Relaxed structures: amorphous SiO2/HfO2 with an oxide layer of 50% Ba and 50% Zr

Each slab has the added oxide between SiO2 below and HfO2 above. Learned potentials melted, quenched and relaxed it. DFT then relaxed only its middle, for up to 12 steps.

A slab (Ba4Hf24O108Si24Zr4), relaxed in r2SCAN:
164
Lattice="10.5 0 0 0 10.5 0 0 0 30" pbc="T T F"
O 7.487 4.775 5.422
O 4.785 4.361 5.531
O 6.222 2.207 5.694
O 2.153 3.563 5.891
O 9.976 4.324 5.856
O 9.567 6.902 5.887
Si 6.265 3.812 5.98
O 1.538 8.068 6.107
O 0.274 1.742 6.181
Si 8.825 5.439 6.185
O 8.296 1.01 6.348
O 9.984 9.557 6.276
O 6.051 10.086 6.254
Si 0.625 3.317 6.425
Si 3.409 4.463 6.414
O 2.889 5.972 6.436
O 4.306 8.141 6.511
Si 10.488 8.053 6.625
Si 6.728 1.001 6.678
Si 9.77 0.587 6.769
Si 2.859 7.511 6.876
Si 5.507 8.925 7.257
O 6.395 3.799 7.601
O 8.242 5.737 7.671
O 6.797 7.999 7.695
O 3.838 4.085 7.948
O 0.604 3.731 7.98
O 6.477 1.127 8.306
O 0.049 7.833 8.277
O 9.853 0.628 8.376
Si 7.15 6.618 8.489
O 2.609 7.785 8.46
Si 5.287 4.387 8.61
O 4.895 9.647 8.576
O 5.663 5.964 8.676
Si 1.213 8.174 9.287
Si 5.697 0.26 9.468
Si 0.546 3.664 9.621
O 8.206 6.913 9.74
O 1.243 9.774 9.747
Si 0.044 0.475 9.802
O 9.844 4.741 9.981
O 0.448 2.054 10.064
O 5.543 3.935 10.152
O 4.532 0.935 10.359
O 1.786 4.336 10.416
Si 9.57 6.278 10.465
O 0.479 7.25 10.466
O 6.869 10.228 10.473
O 9.503 10.211 10.807
O 3.896 5.572 11.29
Si 5.354 4.93 11.457
Si 8.045 9.904 11.534
O 6.442 6.118 11.618
Si 2.41 5.059 11.764
Si 4.065 0.632 11.921
O 9.094 6.237 12.02
O 7.774 8.432 12.16
O 2.589 1.216 12.298
O 4.065 9.613 12.405
O 1.794 6.301 12.545
Si 7.639 6.823 12.476
O 7.578 2.809 12.604
O 10.307 2.122 12.681
Ba 1.642 8.835 12.686
O 8.204 0.36 12.834
O 5.23 1.406 12.786
O 5.37 4.064 12.824
O 2.567 3.907 12.908
Si 8.79 1.866 13.134
Si 6.083 2.685 13.282
Zr 1.575 2.357 13.672
O 7.43 6.467 14.042
O 8.893 2.051 14.727
Ba 3.107 5.808 14.822
O 6.145 2.438 14.863
O 5.157 7.417 14.969
Ba 4.875 9.922 15.042
O 2.39 8.566 15.101
O 2.07 1.145 15.218
Si 6.347 6.427 15.304
O 1.456 3.667 15.469
O 5.717 4.961 15.693
O 7.662 9.691 15.86
Zr 8.679 0.915 16.247
O 10.198 7.314 16.162
O 7.23 6.777 16.637
Zr 5.768 3.186 16.714
Zr 1.331 8.389 16.666
Hf 1.961 2.347 16.833
O 4.014 2.422 16.828
O 10.158 9.857 16.766
Hf 8.615 8.278 16.921
O 10.329 1.84 17.096
O 7.073 1.632 17.316
Ba 10.316 5.04 17.421
O 2.278 6.704 17.391
O 2.187 4.126 18.355
O 8.071 4.266 18.432
O 5.204 4.403 18.505
O 1.535 9.392 18.469
O 5.171 6.978 18.625
O 8.694 7.025 18.614
O 8.553 9.587 18.628
O 5.479 9.818 18.642
Hf 0.021 0.38 18.692
Hf 3.487 5.833 18.771
O 1.51 1.663 18.922
Hf 6.929 5.98 18.92
Hf 7.019 0.464 19.134
O 8.985 1.509 19.467
O 6.63 2.151 20.127
O 3.214 7.301 20.085
Hf 5.087 8.569 20.138
Hf 1.899 3.207 20.164
Hf 8.512 3.322 20.153
Hf 5.076 3.354 20.33
Hf 8.82 8.304 20.305
Hf 1.706 8.594 20.331
O 3.593 2.166 20.404
O 10.422 3.995 20.392
O 0.085 7.383 20.403
O 6.947 7.386 20.404
O 3.406 4.742 20.622
O 10.463 9.971 20.627
O 6.909 4.718 20.69
O 3.456 9.722 20.772
O 6.961 9.878 20.79
O 1.685 3.492 22.364
O 5.188 3.489 22.362
O 8.682 3.491 22.361
O 1.689 8.742 22.368
O 5.183 8.74 22.361
O 8.684 8.739 22.364
O 1.685 0.769 22.56
O 5.183 0.768 22.561
O 8.685 0.766 22.558
O 1.686 6.02 22.558
O 5.185 6.017 22.556
O 8.686 6.019 22.558
Hf 3.435 4.905 22.844
Hf 6.934 4.905 22.845
Hf 10.434 4.907 22.846
Hf 3.434 10.155 22.849
Hf 6.933 10.155 22.846
Hf 10.435 10.156 22.849
Hf 1.685 2.242 23.948
Hf 5.184 2.243 23.949
Hf 8.684 2.243 23.946
Hf 5.185 7.492 23.946
Hf 8.685 7.492 23.949
Hf 1.687 7.491 23.95
O 3.436 3.537 24.32
O 6.935 3.539 24.322
O 10.432 3.539 24.319
O 3.438 8.787 24.326
O 6.932 8.788 24.321
O 10.434 8.788 24.324
O 3.433 1.096 24.375
O 6.935 1.097 24.371
O 10.434 1.097 24.373
O 3.437 6.344 24.371
O 6.936 6.346 24.37
O 10.436 6.346 24.372

A slab (Ba4Hf24O108Si24Zr4), relaxed in r2SCAN:
164
Lattice="10.5 0 0 0 10.5 0 0 0 29" pbc="T T F"
O 8.751 1.072 5.019
O 0.899 1.515 5.136
O 9.747 3.645 5.227
O 7.981 8.925 5.297
O 6.188 0.344 5.497
O 9.071 6.394 5.503
O 3.649 1.097 5.551
Si 9.928 2.061 5.607
Si 7.746 10.481 5.736
O 7.373 4.471 5.875
Si 8.949 4.845 6.008
Si 2.13 1.106 6.134
Si 8.864 7.868 6.178
Si 5.07 1.144 6.349
O 10.311 8.581 6.257
O 5.533 2.681 6.516
O 1.906 10.106 6.711
Si 6.373 3.944 7.026
O 9.815 1.931 7.236
O 8.029 0.079 7.342
O 2.064 2.247 7.268
O 5.334 5.141 7.367
Si 0.784 9.171 7.394
O 9.45 4.824 7.565
O 8.181 7.773 7.663
O 4.922 0.519 7.849
O 1.421 7.861 8.08
Si 9.256 0.728 8.175
O 7.304 3.575 8.32
O 10.433 10.126 8.406
O 3.167 4.187 8.516
Si 4.35 5.271 8.635
Si 2.384 2.801 8.731
O 3.718 6.763 8.715
Si 8.488 4.62 8.857
Si 4.063 0.172 9.173
Si 7.74 7.548 9.221
Si 2.585 7.783 9.193
O 3.123 9.351 9.237
O 7.721 5.934 9.332
O 3.235 1.563 9.441
O 1.078 3.179 9.525
O 8.812 1.26 9.63
O 6.286 8.127 9.658
O 9.22 4 10.124
O 5.081 4.942 10.071
O 8.846 8.164 10.229
O 5.213 10.439 10.284
O 1.855 7.32 10.537
Ba 6.196 2.318 10.582
Si 0.192 3.68 10.766
Si 5.745 8.98 10.998
Si 9.231 1.273 11.253
O 0.722 5.016 11.462
O 10.473 2.296 11.599
O 9.684 10.252 11.592
Si 4.795 5.162 11.743
Si 8.694 8.917 11.687
Si 1.771 6.25 11.811
O 4.506 8.517 11.837
O 7.131 9.391 11.766
O 3.211 5.53 11.869
O 8.005 1.79 12.087
Ba 2.271 9.943 12.104
O 3.069 1.73 12.278
O 4.915 3.611 12.299
O 5.735 6.098 12.549
O 9.186 8.072 12.923
O 1.46 7.141 13.073
Si 4.079 2.482 13.223
O 5.229 1.478 13.796
O 1.247 9.517 14.254
O 3.321 3.406 14.358
Ba 4.125 7.178 14.406
Zr 10.401 7.98 14.546
Ba 8.689 2.257 14.562
O 0.601 3.375 14.903
O 7.496 0.06 15.304
O 0.35 6.273 15.337
O 3.81 9.827 15.282
Si 2.113 3.073 15.389
Hf 5.493 0.385 15.51
O 8.599 4.455 15.747
O 8.387 7.552 15.71
O 2.294 1.608 16.046
O 10.096 9.494 16.045
Zr 1.875 10.034 16.074
O 5.616 2.127 16.379
Zr 0.136 4.786 16.531
O 5.693 6.447 16.463
Hf 7.614 5.964 16.591
O 2.103 8.162 16.728
Hf 8.207 9.299 16.689
O 2.172 3.979 16.761
O 6.074 9.245 17.018
O 1.114 0.448 17.947
O 0.032 2.863 17.855
O 0.991 6.226 18.034
O 9.149 5.163 18.095
O 3.913 1.021 18.165
O 7.439 1.32 18.247
O 3.529 6.445 18.188
Hf 5.332 7.666 18.192
Hf 2.13 2.369 18.282
Hf 5.576 2.364 18.289
O 7.321 7.022 18.346
Si 2.136 7.527 18.255
O 6.944 3.905 18.662
O 8.838 9.558 18.71
Hf 8.82 2.832 18.814
O 4.041 3.522 18.764
O 3.498 8.694 18.793
O 1.085 8.501 19.2
O 1.769 3.936 19.643
Zr 0.304 10.2 19.56
O 5.814 9.195 19.695
Hf 3.566 5.178 19.759
Hf 0.255 5.389 19.756
Hf 7.586 5.554 19.765
Hf 3.978 10.355 19.76
Hf 7.367 10.463 19.764
O 5.52 6.212 20.058
O 2.148 1.007 20.168
O 9.15 1.241 20.194
O 5.637 1.261 20.179
O 9.129 4.038 20.3
O 2.057 6.439 20.316
O 9.19 6.66 20.325
O 0.364 0.059 21.879
O 3.866 0.054 21.877
O 7.37 0.053 21.878
O 0.372 5.31 21.884
O 3.864 5.302 21.881
O 7.365 5.304 21.879
O 0.367 2.587 22.07
O 3.867 2.58 22.074
O 7.369 2.58 22.073
O 0.369 7.835 22.073
O 3.867 7.829 22.076
O 7.369 7.83 22.074
Hf 2.115 1.469 22.359
Hf 5.617 1.467 22.361
Hf 9.119 1.467 22.363
Hf 2.117 6.717 22.368
Hf 5.617 6.716 22.365
Hf 9.119 6.718 22.363
Hf 0.368 4.053 23.465
Hf 3.866 4.051 23.465
Hf 7.368 4.051 23.463
Hf 0.368 9.305 23.463
Hf 3.868 9.303 23.462
Hf 7.369 9.303 23.462
O 2.116 0.097 23.832
O 5.617 0.095 23.834
O 9.116 0.096 23.838
O 2.117 5.346 23.844
O 5.616 5.344 23.837
O 9.115 5.345 23.835
O 2.115 2.903 23.889
O 5.618 2.903 23.887
O 9.119 2.904 23.891
O 2.117 8.157 23.892
O 5.618 8.154 23.888
O 9.119 8.154 23.89

A slab (Ba4Hf24O108Si24Zr4), relaxed in r2SCAN:
164
Lattice="10.5 0 0 0 10.5 0 0 0 30" pbc="T T F"
O 8.5 3.417 5.176
O 6.526 1.433 5.694
Si 7.221 2.867 6.096
O 3.839 0.305 6.264
O 5.876 3.805 6.308
Si 9.366 3.855 6.565
Si 5.399 0.698 6.66
O 9.153 5.465 6.718
O 0.466 3.497 6.785
O 6.089 9.77 6.928
O 1.533 9.385 7.115
Si 2.679 0.043 7.412
O 8.234 2.994 7.448
O 3.312 3.668 7.409
O 7.688 7.738 7.506
O 1.906 1.447 7.644
Si 4.943 3.433 7.619
Si 1.785 3.06 7.71
Si 8.811 6.591 7.839
O 5.182 1.82 7.851
O 10.291 7.312 8.031
Si 6.584 8.789 8.096
Si 1.046 8.331 8.294
O 2.461 7.602 8.737
O 5.242 8.067 8.718
O 5.672 4.279 8.799
O 3.459 9.999 8.758
O 8.081 5.749 9.036
O 7.314 9.8 9.145
O 1.367 3.552 9.207
Si 3.756 8.474 9.29
O 0.505 9.265 9.508
Si 6.854 4.96 9.807
Si 1.432 2.694 10.65
O 0.771 1.158 10.74
O 7.426 3.706 10.661
Si 7.514 10.163 10.69
O 3.717 8.272 10.837
Si 0.207 10.099 10.827
O 6.761 1.046 11.027
O 3.001 2.533 11.012
O 6.498 6.143 10.977
O 9.095 10.304 11.083
O 6.924 8.853 11.441
Si 6.851 2.541 11.719
O 0.739 3.699 11.752
O 5.351 3.127 12.03
Si 6.534 7.403 12.04
O 0.676 9.057 11.997
Si 3.771 3.014 12.381
Si 3.84 8.478 12.422
O 3.88 10.063 12.614
O 0.751 6.196 12.669
O 3.053 4.482 12.756
O 5.122 7.552 12.797
O 7.877 2.486 12.928
Si 1.43 4.667 12.937
Si 1.026 7.82 13.093
O 2.644 7.723 13.178
O 7.585 7.23 13.309
Ba 8.79 4.735 13.522
O 3.51 2.048 13.607
Si 3.508 0.342 14.033
Ba 9.534 0.467 13.958
O 1.795 0.512 14.186
O 0.858 4.122 14.332
O 0.347 8.329 14.422
O 5.072 0.689 14.681
Si 7.207 7.487 14.94
O 6.079 8.658 15.133
O 3.448 9.491 15.125
O 6.697 5.94 15.242
O 7.448 0.47 15.599
Si 5.96 10.247 15.646
O 10.202 5.996 15.816
O 9.579 2.547 15.859
O 6.503 3.314 15.879
O 8.354 7.862 15.918
Zr 1.548 9.892 15.876
Ba 3.797 7.103 16.233
Zr 0.179 4.287 16.433
O 10.095 9.84 16.405
Si 6.753 4.824 16.474
Ba 3.797 2.552 16.641
Zr 7.889 2.088 16.702
Zr 10.162 7.807 16.874
O 1.636 8.086 16.863
O 2.003 4.625 17.108
O 8.273 4.669 17.093
O 5.447 10.425 17.158
O 2.04 0.676 17.26
O 5.403 5.147 17.278
O 7.664 1.333 18.562
O 10.46 6.286 18.655
O 10.485 3.754 18.782
O 3.583 6.343 18.914
O 10.231 8.839 18.851
O 3.732 1.141 19.018
O 7.081 6.383 19
O 3.628 9.095 18.963
O 0.112 0.948 19.101
O 3.656 3.819 19.064
O 7.006 3.841 19.104
O 7.136 9.235 19.101
Hf 1.987 0.052 19.196
Hf 1.901 5.084 19.156
Hf 5.309 10.272 19.182
Hf 8.745 5.134 19.255
Hf 5.336 5.178 19.368
Hf 8.915 10.357 19.388
Hf 0.12 2.478 20.474
Hf 3.713 2.48 20.548
Hf 7.194 2.481 20.544
Hf 0.058 7.686 20.482
Hf 3.529 7.742 20.477
Hf 7.079 7.761 20.518
O 5.577 1.312 20.55
O 1.762 6.583 20.594
O 1.928 1.413 20.718
O 8.86 6.577 20.727
O 8.851 1.318 20.849
O 5.302 6.639 20.779
O 1.773 9.129 20.847
O 1.777 3.903 20.868
O 8.903 3.886 20.915
O 5.304 9.119 20.942
O 5.341 3.858 21.018
O 8.874 9.114 21.012
O 0.094 2.741 22.627
O 3.591 2.733 22.628
O 7.088 2.737 22.631
O 0.092 7.99 22.628
O 3.593 7.985 22.62
O 7.092 7.988 22.624
O 0.094 0.017 22.814
O 3.594 0.011 22.822
O 7.094 0.016 22.817
O 0.091 5.267 22.825
O 3.592 5.259 22.816
O 7.094 5.263 22.819
Hf 1.839 4.148 23.11
Hf 5.342 4.144 23.11
Hf 8.843 4.151 23.112
Hf 1.843 9.399 23.106
Hf 5.344 9.398 23.106
Hf 8.844 9.399 23.107
Hf 0.094 1.484 24.209
Hf 3.593 1.482 24.213
Hf 7.094 1.482 24.212
Hf 0.093 6.737 24.213
Hf 3.593 6.732 24.203
Hf 7.093 6.735 24.207
O 1.841 0.334 24.635
O 5.346 0.335 24.634
O 8.844 0.334 24.634
O 1.839 2.776 24.585
O 5.338 2.777 24.589
O 8.845 2.775 24.582
O 1.845 5.586 24.636
O 5.343 5.586 24.63
O 8.84 5.587 24.641
O 1.845 8.027 24.579
O 5.342 8.027 24.578
O 8.842 8.029 24.58

A slab (Ba4Hf24O108Si24Zr4), relaxed in r2SCAN:
164
Lattice="10.5 0 0 0 10.5 0 0 0 29" pbc="T T F"
O 1.021 2.878 5.133
O 8.848 3.365 5.113
O 9.662 0.844 5.263
O 3.728 3.622 5.298
O 1.872 5.429 5.32
O 8.555 5.945 5.342
O 8.934 8.699 5.26
O 5.6 1.878 5.601
O 6.349 4.383 5.595
Si 10.038 2.383 5.653
Si 2.183 3.877 5.728
Si 7.954 4.515 5.859
O 3.03 7.819 5.947
Si 5.149 3.364 6.046
Si 8.817 10.15 5.995
Si 9.135 7.288 6.062
O 4.617 9.996 6.115
O 7.244 10.468 6.112
O 0.26 7.228 6.239
Si 1.817 6.752 6.275
Si 5.798 0.552 6.492
Si 4.233 8.568 6.782
O 5.679 7.827 6.977
O 10.024 2.492 7.281
O 2.139 3.711 7.349
O 8.223 7.359 7.421
O 8.171 4.303 7.474
O 9.385 9.998 7.496
O 4.959 3.397 7.674
O 2.187 6.271 7.786
O 5.723 0.973 8.074
Si 6.803 7.678 8.146
Si 9.48 3.697 8.223
O 0.044 4.913 8.325
O 3.749 8.803 8.296
O 1.15 9.013 8.294
Si 1.66 4.864 8.382
Si 10.202 9.527 8.777
Si 5.305 2.328 8.893
O 6.404 6.426 9.065
O 7.033 8.958 9.158
Si 2.495 9.289 9.175
O 2.432 0.395 9.394
O 9.507 8.301 9.621
O 9.22 3.067 9.674
O 10.255 0.26 9.841
O 4.036 2.197 9.89
O 2.094 4.647 9.885
O 6.427 2.637 10.041
Si 8.105 8.667 10.363
Si 2.858 1.38 10.603
O 8.195 5.277 10.575
Si 6.802 6.112 10.602
O 2.542 8.627 10.668
Si 8.964 3.933 11.014
O 1.812 2.465 11.2
Si 1.556 4.069 11.302
O 7.422 7.511 11.263
Si 9.94 0.11 11.436
O 5.514 5.678 11.381
O 8.504 9.77 11.467
O 10.447 4.338 11.597
Si 6.468 2.523 11.705
O 3.116 0.361 11.879
O 7.925 3.264 12.051
Si 2.255 9.452 12.09
O 0.624 9.669 12.069
O 9.735 1.395 12.312
O 5.187 3.251 12.398
O 2.356 4.947 12.372
O 6.638 1.116 12.456
Zr 4.363 4.983 12.98
Ba 0.214 6.829 13.222
Ba 6.106 8.879 13.305
O 2.586 8.625 13.405
Hf 8.396 1.427 13.879
O 5.511 6.301 13.994
O 7.764 10.248 14.619
Ba 4.632 1.789 14.667
O 7.352 2.882 14.665
O 3.596 4.266 14.702
O 9.332 5.444 15.026
O 9.549 8.081 15.05
O 2.409 0.625 15.182
O 4.59 9.688 15.162
O 9.853 1.115 15.293
Si 5.515 6.6 15.636
O 1.393 6.804 15.592
Zr 2.688 9.122 15.642
O 6.381 7.952 15.848
Zr 7.959 4.32 15.916
O 3.938 6.774 15.986
Hf 9.225 9.716 16.082
Zr 2.547 5.167 16.217
O 6.26 5.32 16.336
Hf 1.107 1.382 16.463
O 0.997 3.462 16.486
O 0.808 9.737 16.541
Hf 10.068 6.719 16.57
Hf 5.698 9.66 16.948
O 5.113 1.112 16.999
O 8.559 2.829 17.187
O 7.678 10.293 17.39
O 3.667 9.046 17.494
O 8.929 5.328 17.559
O 9.234 8.232 17.63
O 3.609 4.729 17.808
O 2.549 1.564 17.973
O 1.048 5.617 17.995
Hf 10.156 3.824 18.21
O 10.47 1.534 18.358
O 6.026 7.969 18.579
Hf 8.058 1.614 18.831
Hf 4.593 1.513 18.897
O 6.309 2.498 19.015
O 5.595 10.264 19.111
Ba 6.505 5.18 19.24
Hf 7.92 8.609 19.153
Hf 2.499 5.021 19.379
Hf 4.239 8.689 19.389
Hf 1.548 1.642 19.689
O 8.821 3.265 19.746
O 1.047 3.566 19.668
O 3.43 6.827 19.837
O 3.458 3.139 19.902
O 8.385 6.918 19.908
O 8.558 10.4 19.869
O 3.188 10.498 19.909
O 4.94 1.61 21.519
O 10.187 1.607 21.5
O 4.938 5.108 21.519
O 10.187 5.102 21.504
O 4.94 8.604 21.518
O 10.188 8.607 21.502
O 2.412 1.606 21.707
O 7.658 1.603 21.703
O 2.413 5.102 21.709
O 7.658 5.104 21.697
O 2.414 8.607 21.708
O 7.659 8.603 21.694
Hf 3.53 3.354 22.005
Hf 8.776 3.354 21.982
Hf 3.53 6.855 22.002
Hf 8.778 6.853 21.982
Hf 3.528 10.357 22.001
Hf 8.776 10.353 21.981
Hf 0.935 1.603 23.09
Hf 6.194 1.602 23.101
Hf 0.939 5.101 23.092
Hf 6.195 5.103 23.098
Hf 0.939 8.604 23.089
Hf 6.196 8.601 23.096
O 2.087 3.351 23.526
O 4.9 3.358 23.478
O 7.343 3.355 23.515
O 10.145 3.353 23.457
O 2.085 6.854 23.518
O 4.899 6.855 23.478
O 7.343 6.854 23.512
O 10.146 6.855 23.456
O 7.342 10.348 23.515
O 2.084 10.354 23.522
O 4.899 10.357 23.473
O 10.143 10.359 23.455

A slab (Ba4Hf24O108Si24Zr4), relaxed in r2SCAN:
164
Lattice="10.5 0 0 0 10.5 0 0 0 30" pbc="T T F"
O 0.058 4.29 5.423
O 0.013 8.662 5.415
O 9.067 2.102 5.531
O 8.322 10.027 5.493
O 1.52 6.485 5.665
O 8.272 7.332 5.688
O 6.614 1.457 5.812
O 2.605 4.09 5.788
O 2.578 8.879 5.754
O 8.034 4.657 5.885
Si 9.26 3.594 6.092
Si 1.286 8.006 6.143
Si 9.034 8.709 6.064
Si 8.101 0.973 6.167
Si 1.323 4.971 6.162
O 4.821 10.1 6.178
O 4.25 2.17 6.272
O 4.728 7.453 6.309
O 4.949 4.838 6.61
Si 3.943 8.838 6.605
Si 5.319 1.043 6.668
Si 3.852 3.66 6.7
Si 8.076 6.075 6.692
Si 5.199 6.271 7.315
O 6.773 6.34 7.576
O 9.481 3.463 7.709
O 9.126 8.83 7.689
O 8.233 0.871 7.79
O 1.112 4.947 7.79
O 9.29 6.03 7.773
O 1.049 8.034 7.755
O 3.565 8.89 8.184
O 5.707 0.946 8.258
O 3.523 3.583 8.26
Si 10.117 4.784 8.413
Si 10.39 8.672 8.691
O 4.507 6.543 8.762
O 0.22 10.243 8.939
Si 7.152 0.854 9.009
O 1.491 1.993 9.037
Si 4.02 7.944 9.422
Si 2.889 2.775 9.459
Si 1.168 0.62 9.819
O 4.139 1.866 9.941
O 7.343 10.029 9.928
O 10.132 4.699 9.972
O 6.865 2.057 10.139
O 10.146 8.039 10.153
O 5.218 8.556 10.307
O 2.575 10.39 10.294
O 2.798 7.678 10.448
Si 5.427 1.863 10.911
O 2.561 3.52 10.875
Si 6.258 9.524 11.059
O 0.733 0.791 11.433
O 5.468 0.375 11.576
Si 10.056 7.827 11.766
Si 2.239 0.207 11.865
Si 2.535 7.738 12.03
O 4.983 2.965 12.057
O 9.044 6.615 12.18
Si 3.336 3.019 12.251
Ba 0.07 4.285 12.259
O 1.018 7.231 12.271
O 6.884 8.883 12.369
O 2.997 1.415 12.62
O 9.617 9.065 12.71
O 2.525 9.31 12.66
O 3.577 6.826 12.811
O 2.689 3.973 13.306
O 6.111 6.322 13.522
Zr 7.796 7.404 13.55
O 9.446 2.267 13.651
Zr 8.618 0.274 13.942
Si 4.599 6.555 14.076
O 6.98 1.126 14.238
Ba 4.746 0.02 14.642
O 8.041 8.936 14.911
O 4.198 5.309 15
O 4.462 7.869 14.988
Si 10.082 2.327 15.181
O 1.149 2.669 15.164
Ba 6.596 3.689 15.302
O 8.38 6.345 15.285
Zr 2.46 4.202 15.362
O 0.915 5.549 15.41
O 9.784 0.736 15.549
O 4.079 2.569 15.712
Ba 1.129 8.531 15.681
O 9.322 3.524 16.038
O 3.311 9.53 16.604
Zr 9.826 5.486 16.654
Hf 7.709 7.963 16.701
O 6.031 9.222 16.724
O 6.217 6.637 17.082
Hf 4.412 7.753 17.086
O 9.713 7.678 17.185
O 2.763 4.275 17.415
O 2.541 7.042 17.376
Hf 4.002 2.699 17.624
O 7.372 1.469 17.856
O 5.622 3.798 17.875
O 2.123 1.639 17.951
O 1.06 9.403 18.123
O 4.589 0.931 18.348
O 8.336 5.573 18.283
O 0.416 5.357 18.392
O 7.963 9.053 18.409
Hf 2.846 10.248 18.419
Hf 6.343 10.414 18.392
Hf 6.365 5.423 18.82
Hf 2.365 5.689 18.845
O 4.418 6.202 18.872
O 4.477 8.864 18.944
Hf 9.887 8.954 19.017
O 9.834 0.678 19.282
Hf 0.914 2.029 19.519
Hf 8.251 1.968 19.601
O 9.8 3.338 19.616
Hf 9.511 5.496 20.01
O 10.323 7.327 20.005
O 2.135 3.672 20.146
O 2.085 0.404 20.226
O 6.828 0.417 20.236
O 6.486 6.903 20.168
O 7.266 3.959 20.277
Hf 4.652 7.606 20.512
O 2.696 6.704 20.665
O 8.559 1.524 21.543
O 0.679 1.866 21.64
O 3.669 9.185 21.626
O 0.373 5.118 21.696
O 8.647 6.193 21.828
O 5.23 5.407 21.945
O 8.819 9.024 21.884
O 6.135 8.781 22.026
Hf 2.024 0.231 22.226
Hf 1.738 3.576 22.19
Hf 6.722 3.888 22.211
Hf 7.164 0.127 22.293
O 6.027 1.967 22.366
Hf 1.63 6.838 22.447
O 1.172 8.806 22.562
O 3.051 2.127 22.717
Hf 7.302 7.31 22.973
Hf 9.722 1.812 23.136
O 2.666 5.032 23.196
O 8.355 3.307 23.258
Hf 9.51 5.12 23.353
Hf 4.51 8.947 23.429
Hf 9.895 9.09 23.595
O 0.542 0.362 23.746
O 7.232 5.383 23.66
O 3.213 7.36 23.655
O 8.544 0.268 23.801
Hf 4.637 1.717 23.799
O 0.318 3.5 23.779
Hf 4.52 5.62 23.759
O 0.094 6.78 23.839
O 5.828 0.028 23.919
O 3.315 0.009 23.959
O 5.599 7.333 24.192
O 4.967 3.667 24.274
O 8.361 8.068 24.366

A slab (Ba4Hf24O108Si24Zr4), relaxed in r2SCAN:
164
Lattice="10.5 0 0 0 10.5 0 0 0 29" pbc="T T F"
O 4.976 3.59 5.078
O 7.311 4.863 5.13
O 5.118 6.359 5.138
O 6.064 8.851 5.191
O 5.819 0.955 5.279
O 8.28 0.032 5.411
O 8.697 2.614 5.384
O 0.345 1.408 5.457
O 3.318 1.573 5.557
Si 5.746 4.946 5.595
Si 4.845 2.131 5.83
O 3.46 8.271 5.793
Si 6.719 10.214 5.815
Si 8.514 4.124 5.942
O 9.864 5.05 5.888
Si 5.002 7.804 5.868
Si 9.296 1.217 5.96
Si 1.825 1.175 6.135
O 1.703 10.051 6.14
O 1.164 7.209 6.345
Si 2.095 8.552 6.62
Si 0.31 5.913 6.919
O 5.679 4.941 7.227
O 5.481 2.404 7.34
O 1.847 2.175 7.423
O 7.958 3.794 7.439
O 5.318 7.782 7.468
O 6.62 9.999 7.452
O 9.252 0.925 7.59
O 1.253 4.799 7.652
Si 6.4 3.652 7.911
O 9.771 6.56 7.945
O 2.117 8.838 8.219
Si 1.799 3.466 8.401
Si 5.643 9.071 8.402
O 8.858 8.914 8.619
O 4.357 10.012 8.719
Si 8.84 0.122 8.945
O 3.319 3.533 9.006
Si 9.407 7.469 9.208
Si 2.944 9.509 9.424
O 6.001 3.758 9.476
O 7.437 0.621 9.647
O 0.733 3.149 9.554
O 6.296 8.518 9.747
O 9.872 0.868 10.016
Si 4.55 3.151 10.026
O 8.274 6.576 9.983
O 2.411 0.359 10.148
O 0.179 7.609 10.192
O 5.017 1.586 10.251
Si 10.494 2.239 10.644
O 2.707 8.381 10.597
Si 6.43 1.067 10.85
Si 1.224 8.148 11.316
Si 6.318 8.631 11.349
O 9.538 3.295 11.431
O 4.105 3.67 11.468
Si 8.115 6.459 11.591
Si 1.767 0.322 11.655
O 0.684 9.638 11.712
O 6.198 10.196 11.742
O 1.054 1.763 11.807
O 6.979 2.066 11.976
O 5.127 7.839 12.025
O 7.718 8.022 11.991
O 9.491 5.888 12.194
O 6.952 5.527 12.261
Si 9.973 4.373 12.597
O 1.288 7.351 12.679
O 2.826 0.094 12.854
O 1.045 4.451 12.898
O 3.444 5.839 13.146
Zr 5.304 6.339 13.317
Zr 3.344 3.734 13.351
Zr 7.092 3.386 13.464
O 9.05 3.962 13.882
O 5.309 4.313 13.99
Hf 1.653 6.12 14.188
O 3.813 1.945 14.302
Si 2.962 0.56 14.415
Ba 6.341 10.45 14.521
O 5.767 7.454 14.927
O 6.992 2.292 14.953
O 2.399 4.294 15.01
O 1.55 0.746 15.209
O 3.725 10.016 15.405
O 0.143 6.167 15.502
O 2.623 7.074 15.747
O 8.137 9.938 16.185
Ba 10.158 3.406 16.339
Ba 8.302 7.285 16.37
Zr 4.504 7.647 16.535
Ba 4.028 3.301 16.84
Hf 1.919 10.265 16.963
O 4.683 5.887 17.334
Hf 1.174 6.571 17.258
O 0.522 8.639 17.488
O 0.223 0.84 17.743
O 3.227 8.829 17.651
Hf 8.757 0.123 17.848
O 2.068 4.869 17.761
O 8.359 2.115 17.922
O 7.365 5.445 17.915
O 9.986 5.69 17.999
O 5.85 8.274 18.021
O 2.648 1.24 18.066
O 8.634 8.702 18.725
Hf 5.694 5.568 19.093
O 1.763 7.082 19.332
O 7.281 0.262 19.38
Hf 1.202 1.311 19.546
O 4.183 4.183 19.52
Hf 8.632 5.355 19.505
Hf 0.072 8.575 19.526
Hf 3.423 8.632 19.627
Hf 2.39 4.933 19.735
Hf 6.741 8.785 19.733
O 1.804 9.836 19.739
Hf 7.766 2.243 19.802
O 6.751 3.883 19.794
O 1.527 3.215 19.959
O 9.979 0.066 20.109
O 9.39 3.436 20.114
O 7.072 6.772 20.081
O 4.408 6.914 20.143
O 4.836 9.915 20.127
O 9.808 6.881 20.258
O 8.414 1.649 21.775
O 3.163 1.653 21.775
O 3.165 5.146 21.77
O 8.412 5.151 21.77
O 3.162 8.662 21.767
O 8.411 8.661 21.766
O 5.688 1.647 21.964
O 0.438 1.651 21.974
O 0.435 5.148 21.967
O 5.686 5.144 21.971
O 5.685 8.647 21.967
O 0.436 8.652 21.964
Hf 4.57 3.394 22.261
Hf 9.822 3.397 22.262
Hf 4.575 6.896 22.257
Hf 9.823 6.901 22.254
Hf 4.569 10.398 22.256
Hf 9.819 10.401 22.259
Hf 1.906 1.649 23.361
Hf 7.153 1.645 23.357
Hf 1.908 5.148 23.353
Hf 7.158 5.145 23.356
Hf 7.158 8.649 23.353
Hf 1.907 8.652 23.351
O 3.198 3.399 23.734
O 8.445 3.4 23.73
O 3.199 6.901 23.723
O 8.45 6.902 23.723
O 3.196 10.401 23.73
O 8.445 10.397 23.731
O 0.757 3.402 23.788
O 6.005 3.393 23.786
O 0.76 6.9 23.776
O 6.011 6.896 23.782
O 0.754 10.398 23.785
O 6.002 10.398 23.782
